Relaxed structures from a DFT study of interstitial H in amorphous In-Ga-Zn oxide (In:Ga:Zn = 1:2:1)

They can include metastable forms and reference structures, such as a clean host or a free molecule. Learned potentials proposed many of the starting structures, and made any amorphous part.

A periodic cell (Ga36HIn18O99Zn18, charge +1), relaxed in HSE06:
172
Lattice="12.9293 0 0 0 12.9293 0 0 0 12.9293" pbc="T T T"
O 11.407 5.94 0.022
O 7.426 6.346 0.13
O 6.208 11.29 0.119
Ga 4.77 12.473 0.42
In 5.671 5.394 0.464
Zn 12.564 7.466 0.472
Ga 2.448 10.807 0.531
In 9.386 5.895 0.611
O 4.408 7.455 0.639
In 5.342 9.381 0.747
Ga 7.921 11.955 0.677
O 0.926 3.982 0.814
O 0.68 0.641 1.02
O 11.535 9.057 1.006
O 3.694 4.816 1.214
Ga 12.013 1.529 1.252
O 10.303 0.965 1.389
O 9.309 7.89 1.377
O 5.074 1.005 1.479
O 1.152 7.804 1.533
O 4.049 10.958 1.532
In 2.808 6.755 1.766
O 1.217 10.82 1.869
O 7.554 2.313 2.491
O 6.066 4.883 2.463
O 9.156 4.968 2.489
O 7.755 12.435 2.492
Ga 0.826 12.507 2.498
Zn 7.868 8.19 2.615
O 6.098 8.829 2.556
Ga 10.56 8.805 2.601
Ga 0.887 3.61 2.69
Zn 0.585 9.183 2.75
O 12.354 2.495 2.775
Zn 9.149 1.269 2.854
Ga 6.217 1.061 3.014
Ga 7.618 4.063 3.005
O 9.047 9.772 3.04
O 2.505 2.882 3.255
In 4.204 4.274 3.257
Zn 3.693 11.443 3.411
O 11.1 7.174 3.501
O 12.251 12.777 3.474
O 0.514 5.109 3.626
O 3.374 6.182 3.683
O 2.194 12.79 3.71
O 4.966 2.431 3.847
O 11.846 9.607 3.816
Ga 8.311 11.195 3.828
Ga 9.738 5.987 3.912
O 4.782 12.909 4.03
Ga 3.357 1.367 4.062
O 8.4 7.177 4.22
Ga 5.641 9.284 4.28
Ga 11.869 1.558 4.434
O 3.877 9.801 4.393
O 10.043 1.765 4.515
O 1.017 8.155 4.48
O 6.707 10.734 4.665
O 7.069 1.007 4.828
O 7.579 4.158 4.858
Ga 12.08 7.918 4.922
In 11.638 11.361 4.933
O 9.607 11.932 4.88
In 1.68 6.111 5.049
Zn 12.042 4.663 5.054
O 12.79 2.929 5.332
O 10.163 4.918 5.321
O 6.028 7.843 5.354
O 4.715 4.593 5.514
Zn 4.671 6.547 5.491
In 6.101 2.866 5.555
In 2.379 9.249 5.696
Zn 1.313 12.666 5.717
O 0.891 10.749 5.794
In 5.97 12.37 5.788
In 8.879 0.759 5.926
O 2.549 1.389 5.877
H 3.843 4.374 5.935
Ga 7.802 7.525 5.875
O 12.347 0.428 5.963
O 12.667 6.331 5.959
O 2.212 4.393 6.318
O 3.044 7.293 6.277
Ga 1.325 2.784 6.37
Ga 8.672 4.387 6.395
O 11.022 8.311 6.403
O 8.197 8.988 6.944
O 4.338 11.909 6.94
O 7.705 12.306 6.946
O 5.01 1.671 6.976
O 8.046 6.086 7.023
O 11.433 11.247 7.051
O 7.483 2.859 7.167
Ga 3.532 0.569 7.413
Ga 11.443 0.128 7.58
O 9.949 1.204 7.712
In 10.124 9.734 7.656
In 12.09 7.107 7.837
O 2.497 9.426 7.836
O 1.768 12.499 7.763
O 5.076 8.624 7.952
In 0.657 10.643 7.98
O 0.85 2.412 8.098
O 9.514 4.268 8.108
Zn 2.41 5.051 8.11
Ga 3.477 7.703 8.177
Zn 4.452 10.484 8.214
Ga 6.186 2.186 8.342
Ga 6.865 8.852 8.254
O 4.083 5.967 8.44
O 1.066 6.584 8.493
O 12.096 9.153 8.672
Ga 7.73 11.915 8.727
Ga 8.779 6.031 8.773
Ga 9.724 2.648 8.931
O 6.497 10.528 8.907
Ga 1.196 0.833 9.026
O 9.441 11.1 9.049
O 6.609 0.58 9.083
O 12.388 12.897 9.121
O 3.178 1.097 9.248
O 10.546 6.61 9.205
O 7.812 7.718 9.321
O 5.294 3.279 9.511
Zn 0.113 3.554 9.577
Zn 5.4 5.209 9.613
O 11.34 2.565 9.786
O 2.022 4.24 9.881
Zn 3.453 2.917 10.103
O 7.612 5.304 10.114
O 4.042 10.902 10.121
O 3.025 7.954 10.193
O 0.994 10.407 10.185
O 8.448 2.42 10.4
In 1.26 6.283 10.497
Ga 12.383 9.416 10.489
Ga 2.668 9.765 10.578
Zn 3.797 12.737 10.578
Ga 11.885 1.042 10.699
O 12.43 5.078 10.734
O 7.789 11.841 10.729
O 0.816 1.272 10.828
Zn 6.242 10.557 10.903
In 7.07 0.843 11.04
Ga 11.137 6.547 11.022
Ga 9.653 11.415 10.987
O 12.666 7.738 11.249
O 10.402 0.18 11.319
Ga 7.782 3.948 11.341
O 5.249 6.152 11.321
In 7.305 7.284 11.256
O 10.909 10.044 11.306
O 5.127 0.609 11.729
Ga 3.904 7.329 11.743
O 9.615 7.507 11.71
O 5.946 8.849 11.729
O 3.161 2.702 12.164
O 2.423 6.056 12.19
O 6.269 3.609 12.354
O 2.873 9.43 12.381
Zn 1.836 1.15 12.474
O 11.744 2.335 12.51
O 9.214 3.988 12.495
Zn 12.236 4.208 12.547
In 9.632 1.887 12.553
O 2.948 12.393 12.558
Ga 2.487 4.277 12.84
Ga 10.026 9.081 12.791
O 9.026 10.703 12.807
O 7.92 0.743 12.887
Zn 5.034 2.268 12.892

A periodic cell (Ga36HIn18O99Zn18, charge -1), relaxed in r2SCAN:
172
Lattice="12.9293 0 0 0 12.9293 0 0 0 12.9293" pbc="T T T"
Zn 5.065 2.215 0.058
O 7.439 6.213 0.109
O 6.193 11.236 0.209
Zn 12.646 7.495 0.372
In 5.588 5.418 0.513
Ga 4.741 12.402 0.457
O 0.953 3.783 0.576
In 9.439 5.867 0.6
Ga 2.427 10.707 0.573
Ga 7.892 11.91 0.697
O 4.369 7.405 0.774
In 5.315 9.315 0.805
O 0.66 0.683 1.029
O 11.501 9.026 0.979
O 3.645 4.692 1.124
Ga 12.029 1.635 1.226
O 10.335 1.015 1.397
O 9.27 7.857 1.384
O 1.191 8.041 1.413
O 5.081 0.925 1.528
O 4.008 10.896 1.602
In 2.549 6.565 1.73
O 1.154 10.864 1.861
O 7.544 2.304 2.456
Ga 0.98 3.648 2.47
O 6.073 4.887 2.495
O 9.218 4.919 2.504
O 7.82 12.426 2.506
Ga 0.808 12.554 2.497
O 6.148 8.836 2.61
Ga 10.546 8.762 2.581
O 12.386 2.627 2.747
Zn 7.871 8.099 2.682
Zn 0.558 9.221 2.742
Zn 9.137 1.249 2.837
Ga 6.198 1.081 3.048
Ga 7.633 4.057 2.994
O 1.105 5.393 2.958
O 9.041 9.694 3.14
O 2.481 2.856 3.242
In 4.165 4.303 3.277
Zn 3.66 11.454 3.449
O 11.117 7.137 3.481
O 12.245 12.867 3.49
O 3.524 6.289 3.648
O 2.171 12.798 3.727
O 4.945 2.442 3.838
O 11.819 9.613 3.799
Ga 8.329 11.181 3.843
Ga 9.826 5.889 3.959
Ga 3.332 1.386 4.076
O 4.744 12.917 4.082
O 8.429 7.055 4.248
Ga 5.663 9.346 4.304
Ga 11.867 1.687 4.416
O 1.025 8.183 4.429
O 10.032 1.818 4.481
O 3.897 9.837 4.453
O 6.713 10.798 4.684
O 7.038 1.042 4.83
O 7.645 4.087 4.848
In 1.676 6.087 4.891
Ga 12.085 7.922 4.892
In 11.652 11.397 4.916
O 9.619 11.97 4.865
Zn 4.724 6.627 5.214
O 12.749 3.076 5.342
O 6.071 7.926 5.395
O 4.84 4.689 5.523
O 10.114 4.928 5.481
In 6.046 2.943 5.557
In 2.367 9.225 5.696
Zn 1.28 12.708 5.713
O 12.713 6.352 5.843
O 0.871 10.791 5.761
In 5.936 12.411 5.83
In 8.857 0.8 5.896
O 2.512 1.412 5.899
Ga 7.829 7.504 5.881
O 12.337 0.536 5.979
O 2.092 4.414 6.14
Zn 11.853 4.581 6.122
O 3.065 7.231 6.237
Ga 1.295 2.816 6.397
O 11.055 8.292 6.405
Ga 8.578 4.386 6.459
O 7.707 12.316 6.937
O 4.977 1.661 6.975
O 8.186 8.962 6.969
O 11.408 11.281 7.035
O 4.3 11.896 6.976
Zn 3.656 4.874 7.058
O 7.952 6.081 7.074
O 7.464 2.832 7.181
Ga 3.492 0.557 7.447
Ga 11.403 0.161 7.571
O 9.902 1.238 7.689
In 10.121 9.712 7.667
H 12.141 4.766 7.771
In 12.205 7.123 7.838
O 2.444 9.463 7.814
O 1.723 12.563 7.778
O 4.946 8.513 8.026
In 0.634 10.693 7.98
O 0.916 2.535 8.19
O 9.429 4.274 8.184
Ga 3.229 7.569 8.193
Ga 6.758 8.767 8.226
Zn 4.378 10.394 8.178
Ga 6.165 2.153 8.348
O 1.238 6.874 8.486
O 4.009 5.865 8.561
O 12.084 9.205 8.664
Ga 7.695 11.866 8.709
Ga 8.741 6.067 8.812
O 6.451 10.482 8.84
Ga 9.576 2.617 8.959
O 9.431 11.114 9.037
O 12.353 0.029 9.105
O 6.574 0.538 9.074
Ga 1.173 0.902 9.079
Zn 12.529 3.786 9.057
O 10.529 6.689 9.167
O 3.176 1.088 9.291
O 7.776 7.731 9.346
O 5.28 3.268 9.491
O 11.218 2.554 9.775
Zn 5.317 5.186 9.779
O 4.05 10.884 10.112
Zn 3.507 2.838 10.217
O 7.562 5.311 10.155
O 3.03 7.936 10.214
O 1.006 10.425 10.215
O 8.345 2.411 10.426
In 1.41 6.171 10.399
Ga 12.392 9.42 10.486
O 12.456 5.089 10.56
Ga 2.675 9.736 10.566
Zn 3.73 12.702 10.637
Ga 11.873 1.081 10.734
O 2.329 4.284 10.667
O 7.73 11.772 10.722
Zn 6.15 10.516 10.849
O 0.808 1.139 10.895
Ga 11.166 6.568 10.969
Ga 9.619 11.402 10.979
In 7.026 0.792 11.051
O 12.675 7.74 11.208
O 10.352 0.18 11.283
In 7.257 7.27 11.293
O 10.889 10.034 11.282
Ga 7.732 3.969 11.404
O 5.145 6.201 11.405
O 9.607 7.478 11.712
O 5.121 0.502 11.764
O 5.976 8.861 11.779
Ga 3.759 7.377 11.897
O 3.264 2.471 12.271
Zn 12.322 4.181 12.343
O 11.71 2.322 12.431
O 6.21 3.594 12.367
O 2.247 6.26 12.376
O 2.979 9.392 12.373
Zn 1.868 1.132 12.526
In 9.597 1.862 12.548
O 9.215 3.961 12.496
Ga 2.507 4.218 12.558
O 2.927 12.297 12.59
Ga 10.008 9.057 12.765
O 9.027 10.69 12.816
O 7.9 0.698 12.901
O 11.471 5.911 12.864

A periodic cell (Ga36HIn18O99Zn18, charge -1), relaxed in HSE06:
172
Lattice="12.9293 0 0 0 12.9293 0 0 0 12.9293" pbc="T T T"
Zn 5.061 2.216 0.049
O 7.437 6.211 0.11
O 6.207 11.24 0.218
Zn 12.639 7.503 0.36
In 5.589 5.421 0.51
Ga 4.764 12.408 0.459
O 0.952 3.793 0.582
In 9.43 5.863 0.601
Ga 2.448 10.723 0.574
Ga 7.91 11.911 0.688
O 4.359 7.418 0.769
In 5.327 9.314 0.805
O 0.653 0.67 1.032
O 11.492 9.027 0.981
O 3.644 4.709 1.118
Ga 12.037 1.64 1.22
O 10.343 1.042 1.39
O 9.275 7.845 1.384
O 1.176 8.006 1.432
O 5.098 0.928 1.529
O 4.028 10.897 1.596
In 2.549 6.56 1.731
O 1.181 10.863 1.867
O 7.533 2.303 2.478
Ga 0.985 3.647 2.473
O 6.061 4.872 2.484
O 9.198 4.932 2.507
O 7.873 12.407 2.494
Ga 0.805 12.547 2.499
O 6.151 8.837 2.604
Ga 10.547 8.751 2.581
O 12.406 2.609 2.749
Zn 7.876 8.093 2.684
Zn 0.56 9.217 2.739
Zn 9.124 1.226 2.821
Ga 7.623 4.058 3.002
O 1.113 5.384 2.969
Ga 6.17 1.12 3.069
O 9.049 9.677 3.145
O 2.493 2.862 3.235
In 4.163 4.308 3.277
Zn 3.661 11.463 3.443
O 11.109 7.137 3.497
O 12.248 12.844 3.498
O 3.515 6.283 3.641
O 2.167 12.804 3.725
O 11.821 9.608 3.804
Ga 8.338 11.166 3.831
O 4.932 2.454 3.86
Ga 9.813 5.893 3.961
O 4.735 0.004 4.086
Ga 3.317 1.392 4.088
O 8.425 7.058 4.261
Ga 5.663 9.348 4.294
Ga 11.861 1.671 4.413
O 1.024 8.183 4.441
O 10.028 1.778 4.473
O 3.901 9.85 4.463
O 6.711 10.802 4.661
O 7.026 1.042 4.845
O 7.626 4.087 4.852
In 1.669 6.091 4.889
Ga 12.083 7.924 4.899
In 11.647 11.386 4.915
O 9.616 11.94 4.876
Zn 4.718 6.63 5.207
O 12.733 3.058 5.351
O 6.072 7.929 5.38
O 4.829 4.692 5.518
O 10.098 4.916 5.468
In 6.033 2.953 5.574
In 2.371 9.218 5.689
Zn 1.271 12.702 5.72
O 12.712 6.356 5.848
O 0.877 10.777 5.776
In 5.938 12.399 5.814
In 8.855 0.768 5.88
O 2.502 1.415 5.902
Ga 7.822 7.508 5.888
O 12.332 0.527 5.973
O 2.07 4.418 6.134
Zn 11.845 4.585 6.095
O 3.059 7.231 6.233
Ga 1.283 2.817 6.398
O 11.067 8.293 6.418
Ga 8.563 4.392 6.459
O 7.691 12.315 6.932
O 4.952 1.702 6.998
Zn 3.636 4.884 7.044
O 8.193 8.953 6.982
O 11.403 11.281 7.023
O 4.325 11.919 6.989
O 7.959 6.087 7.077
O 7.429 2.869 7.192
Ga 3.493 0.567 7.447
Ga 11.398 0.158 7.559
O 9.89 1.231 7.671
In 10.132 9.718 7.659
H 12.129 4.783 7.767
In 12.203 7.123 7.843
O 2.458 9.457 7.797
O 1.723 12.557 7.778
O 4.959 8.521 8.016
In 0.656 10.677 7.972
O 0.915 2.535 8.189
O 9.419 4.266 8.178
Ga 3.243 7.58 8.191
Ga 6.766 8.768 8.237
Zn 4.388 10.402 8.184
Ga 6.153 2.166 8.359
O 4.002 5.875 8.549
O 1.223 6.887 8.504
O 12.09 9.215 8.655
Ga 7.697 11.866 8.703
Ga 8.74 6.059 8.818
Ga 9.567 2.611 8.948
O 6.461 10.479 8.852
O 9.427 11.104 9.028
O 12.345 0.047 9.089
O 6.603 0.557 9.073
Ga 1.167 0.899 9.07
Zn 12.514 3.788 9.056
O 10.531 6.675 9.17
O 3.168 1.078 9.292
O 7.758 7.712 9.353
O 5.275 3.27 9.515
O 11.206 2.549 9.765
Zn 5.29 5.19 9.787
O 4.051 10.879 10.116
Zn 3.501 2.825 10.227
O 7.582 5.31 10.174
O 3.04 7.942 10.218
O 1.013 10.411 10.194
O 8.348 2.411 10.428
In 1.41 6.163 10.395
Ga 12.394 9.422 10.475
O 12.464 5.095 10.562
Ga 2.679 9.735 10.571
Zn 3.75 12.7 10.638
Ga 11.872 1.082 10.719
O 2.349 4.297 10.676
O 7.745 11.778 10.713
O 0.803 1.12 10.886
Zn 6.18 10.509 10.857
In 7.046 0.786 11.047
Ga 11.163 6.574 10.97
Ga 9.632 11.405 10.97
O 12.663 7.747 11.206
O 10.363 0.18 11.28
In 7.264 7.263 11.299
O 10.901 10.043 11.277
Ga 7.732 3.962 11.412
O 5.146 6.212 11.412
O 9.605 7.494 11.707
O 5.145 0.506 11.763
O 6.024 8.867 11.806
Ga 3.745 7.367 11.902
O 3.253 2.469 12.279
Zn 12.319 4.189 12.345
O 11.717 2.325 12.427
O 6.21 3.605 12.377
O 2.237 6.264 12.368
O 2.959 9.4 12.375
Zn 1.858 1.119 12.521
In 9.612 1.863 12.542
O 9.205 3.948 12.511
Ga 2.505 4.219 12.562
O 2.951 12.306 12.597
Ga 10.011 9.06 12.758
O 9.036 10.69 12.802
O 7.925 0.694 12.886
O 11.447 5.912 12.853

A periodic cell (Ga36HIn18O99Zn18, charge -1), relaxed in r2SCAN:
172
Lattice="12.9293 0 0 0 12.9293 0 0 0 12.9293" pbc="T T T"
Zn 5.062 2.239 0.05
O 7.422 6.335 0.144
O 6.215 11.271 0.194
Zn 12.591 7.49 0.408
In 5.634 5.411 0.495
Ga 4.759 12.442 0.457
In 9.406 5.904 0.579
Ga 2.436 10.777 0.574
O 0.961 3.982 0.705
O 4.465 7.459 0.718
Ga 7.918 11.946 0.71
In 5.348 9.384 0.792
O 0.642 0.637 1.028
O 11.523 9.078 0.986
O 3.671 4.752 1.124
Ga 11.995 1.563 1.238
O 10.29 0.979 1.383
O 9.297 7.903 1.384
O 5.088 0.959 1.533
In 2.705 6.687 1.598
O 1.09 7.856 1.567
O 4.027 10.946 1.595
O 1.187 10.843 1.895
O 7.53 2.327 2.46
O 6.07 4.906 2.501
O 9.187 4.959 2.468
O 7.82 12.449 2.52
Ga 0.791 12.534 2.522
Ga 0.902 3.629 2.573
Zn 7.871 8.175 2.634
Ga 10.561 8.822 2.588
O 6.135 8.875 2.604
Zn 9.114 1.252 2.844
O 12.349 2.529 2.761
Zn 0.583 9.218 2.785
Ga 7.635 4.073 2.996
Ga 6.179 1.109 3.066
O 9.044 9.755 3.116
O 2.484 2.882 3.215
In 4.167 4.298 3.261
Zn 3.643 11.486 3.449
O 0.514 5.121 3.524
O 11.105 7.198 3.484
O 12.204 12.804 3.482
O 3.382 6.246 3.578
O 2.149 12.827 3.741
O 11.824 9.633 3.828
O 4.936 2.461 3.873
Ga 9.773 5.981 3.893
Ga 8.332 11.215 3.873
O 4.719 0.015 4.091
Ga 3.307 1.415 4.109
O 8.377 7.113 4.208
Ga 5.663 9.378 4.304
Ga 11.836 1.582 4.432
O 3.89 9.852 4.426
O 10.007 1.806 4.487
O 1.031 8.226 4.468
O 6.704 10.828 4.69
O 7.024 1.059 4.832
O 7.688 4.102 4.854
In 1.696 6.15 4.945
Ga 12.071 7.953 4.929
O 9.611 11.971 4.928
Zn 12.109 4.69 5.032
In 11.642 11.377 4.977
Zn 4.71 6.637 5.202
O 10.226 4.959 5.33
O 12.718 2.924 5.387
O 6.056 7.936 5.371
O 4.83 4.719 5.483
In 6.072 2.981 5.577
In 2.381 9.271 5.707
O 12.72 6.39 5.848
O 0.876 10.809 5.774
In 5.91 12.44 5.838
Zn 1.269 12.724 5.76
In 8.829 0.826 5.926
O 2.483 1.432 5.926
Ga 7.827 7.534 5.867
O 12.274 0.431 5.989
O 2.088 4.417 6.165
O 3.091 7.259 6.218
Ga 8.738 4.413 6.381
O 11.008 8.232 6.434
Ga 1.251 2.849 6.458
O 7.674 12.335 6.944
O 4.964 1.691 6.974
O 8.047 6.085 7.013
O 8.166 8.981 6.963
O 4.275 11.921 6.983
Zn 3.656 4.861 7.062
O 11.433 11.21 7.111
O 7.493 2.786 7.179
Ga 3.473 0.587 7.459
Ga 11.372 0.099 7.612
O 9.887 1.19 7.724
In 10.14 9.63 7.73
H 12.258 4.937 7.838
In 12.195 6.932 7.838
O 2.452 9.485 7.814
O 1.704 12.57 7.813
O 4.932 8.534 7.995
In 0.62 10.658 7.989
O 9.469 4.265 8.129
O 0.884 2.557 8.237
Ga 3.225 7.576 8.2
Ga 6.737 8.778 8.205
Zn 4.355 10.414 8.186
Ga 6.176 2.137 8.344
O 4.067 5.879 8.531
O 1.303 6.91 8.511
O 12.1 9.103 8.677
Ga 7.691 11.856 8.703
Ga 8.75 6.057 8.784
O 6.434 10.487 8.833
Ga 9.582 2.614 8.929
Zn 12.464 3.873 9.035
O 9.425 11.097 9.037
O 12.329 0.056 9.14
O 6.529 0.512 9.081
Ga 1.151 0.919 9.099
O 10.495 6.678 9.213
O 3.163 1.126 9.301
O 7.749 7.72 9.313
O 5.297 3.256 9.502
Zn 5.378 5.182 9.726
O 11.199 2.605 9.799
O 7.578 5.306 10.127
O 4.043 10.912 10.133
Zn 3.502 2.874 10.229
O 3.094 7.994 10.205
O 0.991 10.423 10.21
O 8.332 2.403 10.385
In 1.413 6.202 10.427
Ga 12.389 9.394 10.484
O 12.469 5.111 10.634
Ga 2.662 9.766 10.595
Zn 3.739 12.741 10.626
Ga 11.861 1.123 10.739
O 2.331 4.31 10.708
O 7.727 11.766 10.716
Zn 6.117 10.533 10.823
O 0.796 1.159 10.919
In 7.031 0.784 11.041
Ga 11.161 6.567 10.994
Ga 9.625 11.419 10.974
O 10.339 0.21 11.286
In 7.271 7.295 11.269
O 12.674 7.742 11.261
O 10.894 10.05 11.276
Ga 7.729 3.944 11.351
O 5.22 6.181 11.368
O 9.596 7.514 11.715
O 5.886 8.859 11.73
O 5.12 0.543 11.768
Ga 3.903 7.422 11.808
O 3.237 2.501 12.322
O 2.356 6.331 12.347
O 6.23 3.606 12.368
Zn 12.326 4.205 12.406
O 2.909 9.417 12.408
Zn 1.857 1.138 12.539
In 9.591 1.891 12.55
O 11.719 2.346 12.477
O 9.185 3.982 12.474
Ga 2.504 4.254 12.592
O 2.939 12.341 12.588
Ga 10.022 9.089 12.772
O 9.038 10.721 12.819
O 7.889 0.726 12.896
O 11.428 5.922 12.894

A periodic cell (Ga36HIn18O99Zn18, charge -1), relaxed in HSE06:
172
Lattice="12.9293 0 0 0 12.9293 0 0 0 12.9293" pbc="T T T"
Zn 5.057 2.237 0.042
O 7.432 6.3 0.121
O 6.228 11.279 0.205
Zn 12.589 7.496 0.398
In 5.638 5.407 0.482
Ga 4.779 12.447 0.46
In 9.404 5.898 0.587
Ga 2.455 10.786 0.577
O 0.96 3.996 0.719
O 4.457 7.479 0.704
Ga 7.937 11.949 0.7
In 5.368 9.388 0.791
O 0.634 0.615 1.024
O 11.511 9.07 0.993
O 3.674 4.772 1.11
Ga 12.006 1.564 1.228
O 10.3 1.002 1.373
O 9.29 7.891 1.383
O 5.101 0.961 1.534
In 2.718 6.698 1.587
O 1.079 7.817 1.585
O 4.046 10.945 1.59
O 1.214 10.838 1.905
O 7.518 2.326 2.479
O 6.057 4.893 2.484
O 9.168 4.967 2.472
O 7.875 12.427 2.508
Ga 0.788 12.524 2.522
Ga 0.897 3.635 2.586
Ga 10.556 8.803 2.591
O 6.137 8.876 2.598
Zn 7.873 8.161 2.652
Zn 9.103 1.234 2.824
O 12.374 2.502 2.762
Zn 0.579 9.206 2.778
Ga 7.622 4.074 3.001
Ga 6.151 1.146 3.086
O 9.048 9.728 3.133
O 2.489 2.897 3.214
In 4.164 4.307 3.257
Zn 3.645 11.495 3.442
O 11.09 7.193 3.502
O 12.21 12.782 3.491
O 0.493 5.104 3.553
O 3.358 6.237 3.565
O 2.147 12.836 3.733
O 11.823 9.623 3.832
O 4.922 2.476 3.888
Ga 9.762 5.972 3.903
Ga 8.341 11.199 3.862
O 4.711 0.033 4.095
Ga 3.291 1.424 4.117
O 8.372 7.103 4.226
Ga 5.66 9.381 4.295
Ga 11.833 1.568 4.428
O 3.892 9.866 4.438
O 10.004 1.762 4.475
O 1.025 8.223 4.476
O 6.7 10.834 4.669
O 7.013 1.061 4.843
O 7.668 4.101 4.855
In 1.68 6.146 4.942
Ga 12.066 7.949 4.936
O 9.611 11.935 4.941
In 11.641 11.365 4.975
Zn 12.096 4.683 5.072
Zn 4.697 6.644 5.2
O 10.203 4.937 5.328
O 12.705 2.908 5.397
O 6.054 7.937 5.353
O 4.819 4.726 5.475
In 6.058 2.991 5.588
In 2.38 9.261 5.698
O 0.88 10.796 5.783
In 5.912 12.433 5.823
Zn 1.263 12.716 5.764
In 8.832 0.791 5.905
O 2.476 1.433 5.925
O 12.716 6.395 5.862
Ga 7.814 7.531 5.876
O 12.272 0.421 5.981
O 2.07 4.421 6.167
O 3.078 7.255 6.212
Ga 8.712 4.413 6.388
O 11.024 8.241 6.448
Ga 1.244 2.849 6.456
O 7.66 12.339 6.939
O 4.943 1.728 6.991
Zn 3.644 4.873 7.05
O 8.043 6.087 7.021
O 8.169 8.969 6.974
O 4.3 11.944 6.995
O 11.436 11.212 7.102
O 7.456 2.833 7.188
Ga 3.476 0.597 7.458
Ga 11.369 0.1 7.598
O 9.878 1.19 7.701
In 10.148 9.642 7.718
H 12.254 4.953 7.836
In 12.198 6.942 7.847
O 2.459 9.479 7.793
O 1.706 12.564 7.809
O 4.942 8.545 7.979
In 0.634 10.645 7.98
O 9.457 4.258 8.127
O 0.889 2.557 8.235
Ga 3.233 7.588 8.2
Ga 6.743 8.781 8.216
Zn 4.362 10.42 8.189
Ga 6.163 2.155 8.353
O 4.065 5.893 8.519
O 1.294 6.927 8.538
O 12.1 9.117 8.674
Ga 7.694 11.861 8.697
Ga 8.749 6.05 8.79
O 6.447 10.487 8.844
Ga 9.575 2.609 8.921
Zn 12.458 3.874 9.038
O 9.423 11.09 9.027
O 12.325 0.074 9.121
O 6.558 0.537 9.081
Ga 1.149 0.916 9.087
O 10.495 6.667 9.218
O 3.159 1.117 9.301
O 7.731 7.703 9.319
O 5.283 3.266 9.513
Zn 5.367 5.192 9.727
O 11.193 2.6 9.786
O 7.588 5.303 10.138
O 4.046 10.911 10.134
Zn 3.493 2.867 10.236
O 3.114 8.009 10.205
O 0.997 10.413 10.189
O 8.338 2.409 10.388
In 1.408 6.189 10.427
Ga 12.391 9.4 10.476
O 12.473 5.119 10.639
Ga 2.667 9.77 10.599
Zn 3.762 12.74 10.625
Ga 11.864 1.124 10.721
O 2.34 4.318 10.724
O 7.746 11.779 10.707
Zn 6.153 10.531 10.829
O 0.794 1.139 10.907
In 7.05 0.786 11.038
Ga 11.156 6.577 10.995
Ga 9.639 11.424 10.966
O 10.353 0.212 11.281
In 7.284 7.293 11.274
O 12.662 7.75 11.26
O 10.908 10.062 11.277
Ga 7.736 3.946 11.362
O 5.222 6.194 11.372
O 9.595 7.532 11.713
O 5.144 0.545 11.767
Ga 3.886 7.408 11.806
O 5.954 8.873 11.759
O 3.226 2.497 12.331
O 2.346 6.342 12.338
O 6.23 3.609 12.368
Zn 12.321 4.214 12.414
O 2.885 9.427 12.407
Zn 1.85 1.119 12.532
In 9.609 1.89 12.541
O 11.731 2.349 12.472
O 9.186 3.967 12.488
Ga 2.499 4.249 12.602
O 2.962 12.346 12.597
Ga 10.024 9.094 12.767
O 9.046 10.722 12.805
O 7.915 0.724 12.882
O 11.408 5.926 12.885
